Relaxed point defects in Ba4In2Te2S5 (P4/mbm)

Each is one defect in a periodic cell, named by the atoms that it adds and removes. Nearby atoms may have rearranged, and its site needn't be the most stable one. Unless it was free, the lattice is the bulk crystal's, which may come from another functional.

Te in place of one Ba atom (Ba15In8S20Te9, charge -3, atomic moments summing to 0.6 μB), loosely relaxed in r2SCAN+rVV10:
52
Lattice="-8.3698 -8.3698 0 8.3698 -8.3698 0 0 -8.3698 11.0419" pbc="T T T"
Ba 1.413 -11.194 0.02
Ba 5.529 -9.59 0.069
Ba -5.551 -7.102 0.095
Ba 1.232 -2.799 0.069
Ba -1.247 -13.926 0.158
S 4.966 -6.786 1.829
S 1.486 -13.607 2.105
S -5.384 -9.731 2.111
S 1.277 -5.46 2.127
S -1.407 -3.033 2.096
S -1.295 -11.213 2.183
S -2.832 -7.093 2.191
S 3.066 -9.7 2.266
Ba -4.234 -12.522 3.102
Ba 0.151 -8.355 3.114
Ba 4.243 -12.552 3.167
Te -0.568 -16.534 3.658
In 0.047 -12.566 3.732
In -4.248 -8.367 3.744
In 4.858 -8.442 3.669
In 0.014 -4.096 3.739
Te -5.503 -15.284 5.37
Te 2.671 -15.14 5.541
Te -1.601 -14.012 5.511
Te 1.527 -10.966 5.534
Te -2.642 -9.912 5.507
Te -1.446 -5.801 5.496
Te -6.754 -11.085 5.571
Te 5.555 -10.349 5.814
In 0.055 -21.008 7.316
In -4.226 -16.836 7.278
In 4.238 -16.695 7.278
In -0.087 -12.453 7.275
Ba -0.056 -16.835 7.635
Ba -4.207 -12.612 7.889
Ba 0.022 -8.341 7.891
Ba 4.126 -12.612 7.964
S 2.871 -18.023 8.812
S -2.856 -15.491 8.819
S 1.203 -13.845 8.806
S 5.525 -15.402 8.891
S -6.975 -13.927 8.894
S -1.373 -11.192 8.897
S 2.81 -9.655 8.936
S -1.202 -19.725 8.969
Ba 2.758 -15.391 10.89
S -0.011 -8.36 10.908
Ba -2.852 -18.072 11.012
S -0.005 -16.762 11
Ba -1.341 -13.901 11.006
S -4.146 -12.578 10.978
S 4.139 -12.479 10.971

Te in place of one In atom (Ba16In7S20Te9, charge +3), relaxed in r2SCAN+rVV10:
52
Lattice="-8.3698 -8.3698 0 8.3698 -8.3698 0 0 -8.3698 11.0419" pbc="T T T"
Ba -2.902 -9.739 0.022
Ba 5.504 -9.68 0.01
Ba -5.556 -7.081 0.035
Ba 2.875 -7.056 0.019
S 0.004 -16.712 0.058
S -4.153 -12.55 0.059
S 7.067 -11.263 2.134
S 2.887 -9.681 2.141
S -2.901 -7.092 2.099
S 1.288 -5.472 2.133
S 1.266 -13.76 2.231
S -1.166 -11.243 2.215
S -5.502 -9.692 2.154
S -2.764 -15.324 2.331
Ba 4.307 -12.553 3.107
Ba 0.008 -8.243 3.112
Ba -0.013 -16.891 3.171
Ba -4.329 -12.569 3.169
In -4.182 -8.38 3.737
In 4.195 -8.372 3.723
Te -0.129 -12.665 3.753
In -0.028 -4.206 3.755
Te 1.493 -11.062 5.425
Te 1.527 -19.394 5.523
Te 2.627 -15.173 5.488
Te 5.694 -10 5.5
Te -2.62 -9.935 5.503
Te 2.557 -6.855 5.483
Te -1.571 -5.759 5.513
Te -1.777 -14.335 6.02
In -4.233 -16.776 7.155
In -0.029 -20.962 7.298
In 4.215 -16.703 7.255
In 0.013 -12.554 7.38
Ba 0.156 -16.868 7.894
Ba 4.241 -12.59 7.945
Ba -4.316 -12.397 7.893
Ba -0.037 -8.305 7.946
S -2.59 -15.147 8.23
S -1.301 -19.622 8.896
S 2.939 -17.98 8.905
S -5.369 -17.911 8.941
S 5.505 -15.415 8.873
S -7.054 -13.864 8.898
S 1.373 -13.861 8.883
S -1.297 -11.195 8.879
Ba -1.345 -22.267 11
Ba 1.357 -19.57 10.967
S -0.072 -16.753 11.015
Ba -1.31 -13.858 11.008
S -4.193 -12.625 11.011
Ba 1.322 -11.234 11.027

Te in place of one In atom (Ba16In7S20Te9, charge +1), loosely relaxed in r2SCAN+rVV10:
52
Lattice="-8.3698 -8.3698 0 8.3698 -8.3698 0 0 -8.3698 11.0419" pbc="T T T"
S 0.014 -16.728 0.014
S 4.18 -12.56 0.018
S -4.153 -12.535 0.031
S -0.015 -8.396 0.032
S 1.31 -13.863 2.03
S 7.065 -11.245 2.149
S -2.859 -15.43 2.166
S -1.235 -11.331 2.207
S -5.485 -9.687 2.151
S 2.866 -9.698 2.161
S -2.864 -7.073 2.151
S 1.307 -5.482 2.158
Ba -0.015 -16.812 3.129
Ba 4.266 -12.529 3.132
Ba -4.241 -12.583 3.155
Ba 0.038 -8.306 3.155
Te 0.074 -12.645 3.726
In -4.193 -8.363 3.737
In 4.191 -8.382 3.737
In 0 -4.177 3.758
Te 1.549 -19.359 5.521
Te 2.605 -15.145 5.472
Te -2.642 -9.916 5.506
Te 5.732 -9.932 5.524
Te 2.632 -6.818 5.506
Te -1.552 -5.74 5.514
Te -1.707 -14.185 5.706
Te 1.596 -10.873 5.667
In 4.169 -16.712 7.249
In -0.001 -20.927 7.28
In -4.194 -16.737 7.274
In -0.017 -12.557 7.299
Ba -0.008 -16.741 7.918
Ba -4.204 -12.533 7.92
Ba 4.182 -12.546 7.923
Ba -0.019 -8.356 7.924
S 2.875 -18.014 8.849
S 5.476 -15.418 8.848
S -1.305 -19.62 8.879
S -2.895 -15.432 8.883
S -7.055 -13.866 8.87
S 1.319 -13.867 8.874
S -1.313 -11.239 8.885
S 2.871 -9.669 8.873
Ba -1.333 -22.27 10.97
Ba 1.348 -19.588 10.966
Ba -2.872 -18.036 11.009
Ba 5.502 -18.048 11.029
Ba -5.45 -15.445 10.976
Ba 2.869 -15.419 11.038
Ba -1.309 -13.865 11.031
Ba 1.321 -11.236 11.031

Te in place of one In atom (Ba16In7S20Te9, charge +2, atomic moments summing to 0.6 μB), relaxed in r2SCAN+rVV10:
52
Lattice="-8.3698 -8.3698 0 8.3698 -8.3698 0 0 -8.3698 11.0419" pbc="T T T"
S 0.006 -16.733 0.034
S -4.168 -12.546 0.045
Ba -2.878 -9.734 0.038
Ba 5.494 -9.687 0.008
Ba -5.537 -7.074 0.027
Ba 2.865 -7.061 0.014
S 7.047 -11.277 2.132
S -2.895 -7.093 2.116
S 1.278 -5.494 2.135
S -2.864 -15.433 2.207
S 1.19 -13.909 2.152
S -1.304 -11.36 2.218
S -5.506 -9.702 2.164
S 2.832 -9.739 2.166
Ba -0.045 -16.862 3.148
Ba 4.254 -12.557 3.112
Ba 0.008 -8.304 3.123
Ba -4.289 -12.607 3.158
In -4.195 -8.381 3.741
In 4.164 -8.41 3.723
In -0.031 -4.211 3.745
Te 0.012 -12.601 3.756
Te 2.619 -15.16 5.487
Te -6.844 -11.027 5.513
Te 5.738 -9.967 5.493
Te -2.632 -9.931 5.51
Te 2.596 -6.816 5.47
Te -1.571 -5.76 5.51
Te 1.647 -10.854 5.742
Te -1.665 -14.226 5.893
In -4.191 -16.737 7.172
In -0.029 -20.957 7.29
In 4.201 -16.703 7.258
In 0.058 -12.492 7.375
Ba 0.135 -16.834 7.887
Ba 4.214 -12.556 7.944
Ba -4.29 -12.408 7.888
Ba -0.019 -8.322 7.946
S -2.575 -15.118 8.223
S -1.304 -19.618 8.888
S 2.921 -17.988 8.903
S 5.495 -15.409 8.858
S -7.054 -13.862 8.888
S 1.352 -13.864 8.904
S -1.317 -11.211 8.903
S -5.32 -17.866 8.985
Ba -1.359 -22.286 10.998
Ba 1.329 -19.597 10.972
S -0.061 -16.764 11.021
Ba -1.32 -13.868 10.99
S -4.204 -12.614 11.016
Ba 1.321 -11.235 11.033

Ba in place of one S atom (Ba17In8S19Te8, charge +2), loosely relaxed in r2SCAN+rVV10:
52
Lattice="-8.3698 -8.3698 0 8.3698 -8.3698 0 0 -8.3698 11.0419" pbc="T T T"
S -4.139 -12.484 0.014
S -8.307 -8.32 0.013
Ba -5.505 -6.995 0.047
Ba -1.291 -5.468 0.035
Ba -1.273 -13.83 0.095
Ba -2.796 -9.69 0.05
S 3.965 -12.267 0.261
S 0.293 -8.598 0.255
S 7.065 -11.245 2.136
Ba 1.761 -10.774 2.069
S -2.871 -7.067 2.146
S 1.293 -5.471 2.136
S -2.873 -15.423 2.168
S -5.501 -9.682 2.173
S 1.305 -13.848 2.314
S -1.306 -11.248 2.319
Ba -0.049 -16.769 3.147
Ba -4.212 -12.606 3.144
Ba 4.48 -12.688 3.369
Ba -0.135 -8.066 3.379
In 3.986 -8.597 3.52
In 0.089 -4.08 3.738
In -4.21 -8.401 3.754
In -0.211 -12.761 3.911
Te -2.601 -18.246 5.517
Te -5.689 -15.164 5.495
Te 2.667 -15.135 5.504
Te 1.526 -11.032 5.527
Te -2.591 -9.891 5.52
Te -1.555 -5.717 5.477
Te 1.585 -19.328 5.589
Te -1.652 -14.226 5.663
In -0.052 -20.987 7.198
In 4.382 -16.53 7.218
In -4.149 -16.698 7.26
In -0.028 -12.599 7.326
Ba -4.098 -12.544 7.832
Ba 0.015 -16.661 7.854
Ba 4.16 -12.464 7.914
Ba 0.081 -8.394 7.911
S -1.404 -19.626 8.749
S -7.03 -13.966 8.727
S 3.097 -17.831 8.811
S -5.424 -17.975 8.911
S -2.842 -15.38 8.95
S 5.656 -15.266 8.85
S 1.295 -13.891 8.914
S -1.313 -11.252 8.901
Ba 1.306 -19.642 10.037
Ba 5.619 -17.927 10.998
Ba 3.011 -15.295 11.004
Ba 1.359 -11.193 11.03

Ba in place of one S atom (Ba17In8S19Te8, charge +4), loosely relaxed in r2SCAN+rVV10:
52
Lattice="-8.3698 -8.3698 0 8.3698 -8.3698 0 0 -8.3698 11.0419" pbc="T T T"
Ba -1.479 -13.55 0.025
Ba 5.177 -9.853 0.015
Ba 2.875 -7.096 0.002
Ba -5.177 -6.903 0.018
Ba -1.277 -5.502 0.002
Ba 1.475 -3.191 0.007
S 1.107 -14.128 2.045
S 7.271 -10.935 2.048
S -5.79 -9.463 2.042
S -2.593 -15.63 2.056
S -1.341 -11.233 2.177
S 2.86 -9.698 2.171
S -2.871 -7.037 2.183
S 1.322 -5.499 2.173
Ba 0.008 -8.37 3.047
Ba -4.185 -12.553 3.175
Ba 4.179 -12.558 3.174
In -0.052 -12.664 3.694
In 4.304 -8.428 3.697
In -4.309 -8.323 3.696
In 0.055 -4.05 3.696
Ba 0.004 -16.733 3.764
Te -5.655 -15.152 5.4
Te 1.581 -11.094 5.406
Te -2.711 -9.949 5.393
Te -1.576 -5.667 5.387
Te 2.716 -15.175 5.65
Te -1.57 -14.029 5.633
Te 5.663 -9.952 5.64
Te 1.572 -19.449 5.657
Ba 0.001 -8.393 7.188
In -0.053 -21.074 7.347
In 4.318 -16.798 7.347
In -4.307 -16.687 7.344
In 0.057 -12.452 7.346
Ba -4.173 -12.56 7.868
Ba 4.179 -12.556 7.867
Ba -0.005 -16.749 7.971
S -1.318 -19.626 8.872
S 2.882 -18.077 8.864
S -2.867 -15.425 8.876
S 1.337 -13.877 8.873
S 5.817 -15.666 9
S -7.28 -14.207 8.994
S -1.101 -10.97 8.988
S 2.574 -9.484 8.979
Ba -0.009 -8.366 10.901
Ba 1.28 -19.62 11.034
Ba -2.87 -18.022 11.035
S 0.002 -16.744 11.036
S -4.184 -12.562 11.039
S 4.183 -12.558 11.038

Ba in place of one S atom (Ba17In8S19Te8, charge +3, atomic moments summing to 0.6 μB), loosely relaxed in r2SCAN+rVV10:
52
Lattice="-8.3698 -8.3698 0 8.3698 -8.3698 0 0 -8.3698 11.0419" pbc="T T T"
Ba -1.467 -13.552 0.001
Ba 5.179 -9.838 0.028
Ba -2.872 -9.659 0
Ba -1.283 -5.5 0.021
Ba 1.461 -3.188 0.024
S 1.087 -14.142 1.977
S -5.814 -9.434 1.986
S -2.607 -15.623 2.056
S 7.261 -10.939 2.064
S -1.307 -11.243 2.154
S 2.852 -9.695 2.167
S -2.877 -7.05 2.183
S 1.328 -5.51 2.187
Ba -0.009 -8.389 3.057
Ba -4.146 -12.556 3.169
Ba 4.155 -12.585 3.167
In -0.016 -12.685 3.694
In -4.319 -8.368 3.718
In 4.297 -8.426 3.697
In 0.05 -4.054 3.703
Ba 0.021 -16.716 3.754
Te -5.671 -15.164 5.409
Te 1.59 -11.064 5.421
Te -2.661 -10.016 5.418
Te -1.58 -5.682 5.393
Te 1.578 -19.44 5.648
Te 2.661 -15.115 5.611
Te -1.586 -14.057 5.615
Te 5.668 -9.948 5.631
Ba -0.023 -8.41 7.209
In -0.049 -21.073 7.341
In -4.303 -16.69 7.345
In 4.335 -16.748 7.326
In 0.012 -12.43 7.347
Ba 4.141 -12.559 7.867
Ba -4.151 -12.533 7.872
Ba 0.012 -16.731 7.964
S -1.326 -19.615 8.854
S 2.89 -18.064 8.859
S -2.855 -15.425 8.875
S 1.304 -13.869 8.887
S -7.268 -14.198 8.983
S 2.587 -9.485 8.983
S 5.85 -15.696 9.063
S -1.078 -10.952 9.061
Ba 0.004 -8.36 10.939
Ba 1.287 -19.62 11.01
S 0.001 -16.744 11.035
Ba 2.874 -15.459 11.034
Ba -5.172 -15.285 11.04
S -4.183 -12.561 11.037
S 4.182 -12.558 11.035

Ba in place of one Te atom (Ba17In8S20Te7, charge +2), loosely relaxed in r2SCAN+rVV10:
52
Lattice="-8.3698 -8.3698 0 8.3698 -8.3698 0 0 -8.3698 11.0419" pbc="T T T"
S 0.012 -16.723 0.013
S -4.171 -12.535 0.009
Ba -1.273 -13.829 0.115
Ba 1.342 -11.22 0.077
Ba -2.818 -9.709 0.064
Ba -5.525 -7.026 0.052
S 5.368 -7.188 2.006
S 7.087 -11.223 2.116
S -2.892 -7.092 2.05
S 1.319 -5.453 2.114
S -5.492 -9.681 2.16
S 1.298 -13.826 2.325
S -1.289 -11.276 2.322
S 2.647 -9.924 2.611
Ba 4.367 -12.702 3.014
Ba -0.131 -8.183 3.013
Ba 0.013 -16.757 3.122
Ba -4.196 -12.556 3.121
In -4.159 -8.364 3.733
In 4.214 -8.358 3.719
In 0.059 -4.115 3.72
In -0.128 -12.684 4.023
Te 1.596 -19.321 5.514
Te 2.704 -15.104 5.5
Te -1.902 -14.485 5.482
Te 5.612 -10.063 5.531
Te -2.544 -9.855 5.522
Te 2.51 -6.92 5.512
Te -1.493 -5.678 5.511
Ba 2.077 -10.436 5.616
In -0.198 -12.774 6.989
In 0.066 -20.865 7.301
In -4.107 -16.651 7.306
In 4.203 -16.709 7.287
Ba 0.007 -16.768 7.907
Ba -4.204 -12.547 7.898
Ba 4.385 -12.685 8.028
Ba -0.146 -8.154 8.032
S 2.731 -9.79 8.554
S 1.292 -13.832 8.673
S -1.247 -11.257 8.659
S -1.266 -19.612 8.917
S 2.889 -18.045 8.863
S -7.037 -13.827 8.91
S -2.929 -15.495 9.014
S 5.471 -15.438 8.979
Ba 5.542 -18.098 10.944
Ba 2.834 -15.367 10.94
S 0.028 -16.727 11.024
Ba -1.264 -13.817 10.955
S -4.164 -12.538 11.015
Ba 1.346 -11.207 10.953

Ba in place of one Te atom (Ba17In8S20Te7, charge +4), loosely relaxed in r2SCAN+rVV10:
52
Lattice="-8.3698 -8.3698 0 8.3698 -8.3698 0 0 -8.3698 11.0419" pbc="T T T"
Ba -2.817 -9.671 0.003
S 0.037 -8.348 0.005
Ba -5.493 -7.016 0
Ba 1.358 -11.202 0.106
Ba -1.272 -5.458 0.106
S 7.108 -11.214 2.136
S -5.45 -9.635 2.102
S -2.897 -7.095 2.074
S 1.328 -5.432 2.139
S -2.752 -15.307 2.234
S 1.383 -13.824 2.267
S -1.286 -11.186 2.263
S 2.739 -9.828 2.585
Ba 4.424 -12.673 3.033
Ba -0.108 -8.134 3.035
Ba 0.121 -16.881 3.108
Ba -4.321 -12.437 3.109
In -0.644 -13.204 3.343
In 4.276 -8.291 3.746
In -4.16 -8.353 3.75
In 0.053 -4.119 3.754
Te 2.675 -15.098 5.51
Te -1.761 -14.335 5.51
Te -6.761 -10.942 5.518
Ba 1.847 -10.688 5.508
Te 5.634 -10.02 5.53
Te -2.551 -9.884 5.522
Te 2.549 -6.906 5.508
Te -1.503 -5.687 5.513
In 0.059 -20.875 7.279
In 4.201 -16.712 7.281
In -4.104 -16.646 7.294
In -0.638 -13.211 7.68
Ba 0.112 -16.889 7.927
Ba -4.328 -12.446 7.919
Ba 4.401 -12.672 8.002
Ba -0.129 -8.142 8
S 2.714 -9.816 8.428
S -2.741 -15.309 8.812
S 1.366 -13.859 8.784
S -1.277 -11.189 8.759
S -1.257 -19.607 8.896
S 2.922 -18.009 8.923
S -7.033 -13.822 8.891
S 5.462 -15.45 8.96
Ba -1.279 -22.204 10.927
Ba 1.362 -11.195 10.927
S -4.159 -20.891 11.035
Ba 5.536 -18.056 11.025
S -8.34 -16.712 11.034
Ba 2.882 -15.383 11.038
S -4.155 -12.525 11.038

Ba in place of one Te atom (Ba17In8S20Te7, charge -2), loosely relaxed in r2SCAN+rVV10:
52
Lattice="-8.3698 -8.3698 0 8.3698 -8.3698 0 0 -8.3698 11.0419" pbc="T T T"
Ba 1.311 -11.248 0.04
S 4.132 -4.185 0.016
S -0.003 -0.053 0.004
S 5.466 -7.076 1.711
S 1.27 -13.945 2.095
S -1.403 -11.286 2.094
S 7.048 -11.255 2.146
S -2.919 -7.106 2.101
S 1.286 -5.49 2.148
S -5.55 -9.725 2.204
S 2.789 -9.764 2.304
Ba 4.208 -12.662 2.983
Ba -0.107 -8.347 2.977
Ba -0.132 -16.649 3.105
Ba -4.088 -12.694 3.106
In -4.205 -8.399 3.739
In 0.025 -4.146 3.748
In 0.192 -12.353 3.833
In 4.471 -8.139 3.768
Ba 2.327 -10.232 5.381
Te 1.553 -19.353 5.54
Te 2.644 -15.128 5.493
Te -1.651 -14.226 5.512
Te -2.579 -9.916 5.507
Te -1.529 -5.739 5.508
Te 5.709 -10.338 5.82
Te 2.305 -6.822 5.794
In -4.054 -16.639 7.235
In 0.246 -12.326 7.167
In -0.002 -20.904 7.328
In 4.174 -16.739 7.263
Ba -0.07 -16.693 7.903
Ba -4.146 -12.631 7.885
Ba -0.125 -8.334 8.04
Ba 4.199 -12.695 8.056
S 2.789 -9.755 8.659
S 2.845 -18.08 8.814
S 5.452 -15.47 8.908
S 1.249 -13.945 8.935
S -1.381 -11.309 8.918
S 1.273 -22.185 8.983
S -1.258 -19.65 9.009
S -2.93 -15.48 9.027
Ba -1.234 -22.182 11.036
Ba -2.918 -18.096 11.035
Ba 5.455 -18.095 11.019
S -0.045 -16.756 11.016
Ba -5.547 -15.472 11.034
Ba 2.83 -15.464 11.032
Ba -1.289 -13.835 10.993
S -4.202 -12.595 11.009
Ba 1.3 -11.258 10.981

Ba in place of one Te atom (Ba17In8S20Te7, charge +3, atomic moments summing to 0.5 μB), relaxed in r2SCAN+rVV10:
52
Lattice="-8.3698 -8.3698 0 8.3698 -8.3698 0 0 -8.3698 11.0419" pbc="T T T"
S -4.165 -12.523 0.007
Ba -2.82 -9.68 0.029
S -8.348 -8.35 0.004
Ba -5.5 -7.03 0.013
Ba -1.278 -13.837 0.082
Ba 1.351 -11.212 0.064
S -2.892 -7.091 2.046
S 7.095 -11.226 2.116
S -5.48 -9.665 2.147
S 5.395 -7.158 2.076
S 1.318 -5.446 2.121
S 1.331 -13.848 2.277
S -1.304 -11.243 2.285
S 2.618 -9.956 2.638
Ba 4.401 -12.696 3.011
Ba -0.129 -8.156 3.016
Ba 0.043 -16.808 3.1
Ba -4.244 -12.518 3.106
In 4.183 -8.388 3.713
In -4.159 -8.348 3.731
In 0.057 -4.116 3.732
In -0.21 -12.777 3.817
Te -1.815 -14.398 5.448
Te 2.703 -15.086 5.501
Te -6.768 -10.947 5.514
Te 5.618 -10.036 5.532
Te -2.545 -9.85 5.519
Te 2.531 -6.923 5.513
Te -1.495 -5.684 5.511
Ba 2.008 -10.522 5.62
In -0.317 -12.898 7.215
In 0.064 -20.867 7.293
In -4.137 -16.677 7.319
In 4.207 -16.696 7.289
Ba 0.041 -16.821 7.923
Ba -4.257 -12.508 7.913
Ba 4.418 -12.676 8.029
Ba -0.144 -8.126 8.027
S 2.706 -9.814 8.537
S 1.325 -13.848 8.716
S -1.264 -11.232 8.695
S -1.254 -19.615 8.921
S 2.903 -18.025 8.878
S -2.886 -15.456 8.935
S -7.04 -13.821 8.908
S 5.471 -15.435 8.984
Ba 5.544 -18.076 10.976
S 0.039 -16.72 11.029
Ba 2.86 -15.367 10.982
Ba -1.271 -13.825 10.99
S -4.158 -12.528 11.016
Ba 1.352 -11.202 10.972

Ba in place of one Te atom (Ba17In8S20Te7, charge +1, atomic moments summing to 0.6 μB), loosely relaxed in r2SCAN+rVV10:
52
Lattice="-8.3698 -8.3698 0 8.3698 -8.3698 0 0 -8.3698 11.0419" pbc="T T T"
Ba -2.862 -9.72 0.018
S 8.364 -8.378 0.013
Ba -5.542 -7.055 0.021
S 4.17 -4.19 0.012
Ba -1.276 -13.832 0.065
Ba 1.317 -11.242 0.055
S 5.431 -7.141 2.013
S -2.911 -7.111 2.063
S 1.285 -13.869 2.189
S -1.338 -11.283 2.175
S 7.062 -11.233 2.153
S -5.511 -9.697 2.17
S 1.31 -5.485 2.154
S 2.749 -9.823 2.483
Ba 4.302 -12.72 2.994
Ba -0.156 -8.259 2.993
Ba 0.006 -16.707 3.123
Ba -4.148 -12.56 3.119
In -4.178 -8.383 3.738
In 4.278 -8.298 3.73
In 0.046 -4.13 3.738
In 0.01 -12.527 3.932
Te 1.588 -19.334 5.52
Te 2.682 -15.112 5.503
Te -1.754 -14.329 5.516
Ba 2.137 -10.384 5.525
Te 5.651 -10.028 5.53
Te -2.555 -9.881 5.525
Te 2.547 -6.885 5.505
Te -1.512 -5.704 5.512
In 0.019 -12.572 7.095
In 0.047 -20.885 7.293
In 4.183 -16.728 7.29
In -4.102 -16.642 7.303
Ba -0.004 -16.715 7.911
Ba -4.153 -12.557 7.904
Ba 4.282 -12.718 8.044
Ba -0.175 -8.251 8.047
S 2.734 -9.79 8.558
S -1.315 -11.277 8.833
S -1.306 -19.623 8.879
S 2.868 -18.065 8.855
S -7.051 -13.864 8.877
S 1.276 -13.902 8.855
S -2.935 -15.486 9.016
S 5.448 -15.46 8.974
Ba 5.498 -18.108 11.003
S -0.004 -16.755 11.024
Ba 2.829 -15.425 11.015
Ba -1.274 -13.827 10.98
S -4.191 -12.562 11.019
Ba 1.318 -11.237 10.972

Ba in place of one Te atom (Ba17In8S20Te7, charge -1, atomic moments summing to 0.6 μB), relaxed in r2SCAN+rVV10:
52
Lattice="-8.3698 -8.3698 0 8.3698 -8.3698 0 0 -8.3698 11.0419" pbc="T T T"
Ba -1.26 -13.826 0.006
Ba 2.83 -7.1 0.011
S 4.14 -4.199 0.009
S -0.01 -0.042 0.001
Ba 1.311 -11.245 0.051
S 5.461 -7.097 1.852
S 1.269 -13.93 2.081
S -1.393 -11.288 2.071
S -2.919 -7.112 2.092
S 7.048 -11.25 2.155
S -5.534 -9.715 2.193
S 1.29 -5.493 2.155
S 2.813 -9.745 2.384
Ba 4.216 -12.691 2.982
Ba -0.133 -8.343 2.981
Ba -0.061 -16.66 3.106
Ba -4.099 -12.628 3.106
In -4.196 -8.394 3.744
In 0.029 -4.144 3.746
In 0.158 -12.379 3.837
In 4.407 -8.19 3.764
Te 1.564 -19.345 5.529
Te 2.649 -15.124 5.498
Te -1.668 -14.246 5.502
Ba 2.237 -10.294 5.46
Te -2.569 -9.91 5.515
Te -1.527 -5.728 5.512
Te 2.434 -6.848 5.621
Te 5.682 -10.177 5.661
In 0.207 -12.38 7.187
In 0.021 -20.901 7.306
In 4.171 -16.742 7.274
In -4.07 -16.628 7.28
Ba -0.052 -16.679 7.907
Ba -4.126 -12.608 7.895
Ba -0.149 -8.332 8.045
Ba 4.201 -12.71 8.054
S 2.779 -9.758 8.635
S 2.85 -18.081 8.828
S -1.291 -19.646 8.933
S 5.446 -15.473 8.931
S -7.081 -13.851 8.922
S -1.373 -11.302 8.936
S -2.925 -15.471 9.04
S 1.258 -13.948 8.959
Ba -2.913 -18.095 11.024
Ba 5.46 -18.102 11.032
S -0.032 -16.768 11.022
Ba -5.544 -15.466 11.031
Ba -1.285 -13.834 11.006
S -4.209 -12.583 11.017
Ba 1.302 -11.255 10.988

Ba in place of one In atom (Ba17In7S20Te8, charge -1), loosely relaxed in r2SCAN+rVV10:
52
Lattice="-8.3698 -8.3698 0 8.3698 -8.3698 0 0 -8.3698 11.0419" pbc="T T T"
S 1.411 -13.983 1.941
S -1.446 -11.127 1.901
S -2.879 -15.443 2.155
S 7.05 -11.234 2.159
S -5.512 -9.701 2.156
S 2.851 -9.709 2.17
S -2.858 -7.053 2.16
S 1.313 -5.493 2.16
Ba 0.022 -16.727 3.077
Ba 4.189 -12.579 3.079
Ba -4.175 -12.536 3.064
Ba -0.019 -8.363 3.07
In -4.178 -8.388 3.709
In 0.001 -4.175 3.742
In 4.179 -8.386 3.752
Ba 0.011 -12.491 3.884
Te 2.641 -15.176 5.468
Te -6.817 -10.993 5.504
Te -2.617 -9.941 5.483
Te 5.732 -9.921 5.529
Te 2.637 -6.814 5.511
Te -1.548 -5.747 5.496
Te -1.709 -14.301 5.859
Te 1.757 -10.819 5.924
In 0.002 -20.932 7.26
In -4.191 -16.728 7.322
In 4.189 -16.731 7.262
In 0.01 -12.569 7.329
Ba -0.03 -16.72 7.918
Ba -4.164 -12.584 7.913
Ba 4.168 -12.528 7.93
Ba 0.023 -8.387 7.923
S -1.31 -19.621 8.837
S 2.88 -18.046 8.836
S 5.499 -15.428 8.844
S -7.053 -13.871 8.838
S 1.324 -13.887 8.916
S -1.32 -11.249 8.907
S -5.454 -17.985 9.007
S -2.914 -15.448 8.988
Ba -1.305 -22.23 11.015
Ba 1.298 -19.624 11.002
Ba -2.911 -17.999 10.954
Ba 5.488 -18.05 11.024
S 0.023 -16.716 11.016
Ba -5.459 -15.451 10.973
Ba 2.88 -15.439 11.03
Ba -1.304 -13.857 11.032
S 4.157 -12.579 11.015
S -4.166 -12.533 11.018
Ba 1.306 -11.248 11.026
S -0.024 -8.393 11.018

In in place of one S atom (Ba16In9S19Te8, charge +1), relaxed in r2SCAN+rVV10:
52
Lattice="-8.3698 -8.3698 0 8.3698 -8.3698 0 0 -8.3698 11.0419" pbc="T T T"
Ba -1.332 -13.89 0.026
Ba -5.505 -7.035 0.005
Ba -1.294 -5.474 0.025
S 0.115 -8.396 0.123
S 4.129 -12.376 0.183
S -2.932 -7.114 2.133
S 5.474 -7.084 2.111
S 1.322 -13.886 2.181
S -1.381 -11.241 2.163
S 7.056 -11.246 2.169
S -5.527 -9.716 2.151
S 1.292 -5.513 2.153
In 2.381 -10.216 2.439
Ba -0.015 -16.739 3.124
Ba -4.19 -12.598 3.12
Ba -0.242 -8.22 3.229
Ba 4.388 -12.79 3.27
In -0.042 -12.568 3.698
In 4.214 -8.5 3.721
In 0.073 -4.125 3.744
In -4.251 -8.438 3.762
Te 1.578 -10.958 5.411
Te -5.679 -15.151 5.511
Te 2.633 -15.184 5.522
Te -1.561 -14.117 5.499
Te -6.771 -10.97 5.537
Te -2.646 -9.927 5.528
Te -1.51 -5.716 5.52
Te -2.506 -18.253 5.616
In -0.025 -12.581 7.24
In 0.034 -20.901 7.266
In -4.131 -16.675 7.277
In 4.202 -16.711 7.295
Ba 0.009 -16.708 7.934
Ba -4.179 -12.534 7.917
Ba 4.204 -12.496 7.881
Ba 0.054 -8.341 7.879
S -1.33 -19.625 8.84
S 5.536 -15.385 8.846
S -7.041 -13.887 8.839
S 1.316 -13.843 8.837
S -1.286 -11.23 8.833
S 2.911 -18.007 8.919
S -2.861 -15.359 8.944
S 2.913 -9.632 8.856
Ba 1.158 -19.732 10.781
Ba -2.868 -18.053 11.031
Ba 5.587 -18.005 10.984
S -8.338 -16.73 11.013
Ba 2.919 -15.332 10.971
S 4.185 -12.527 11.005
Ba 1.333 -11.213 10.997
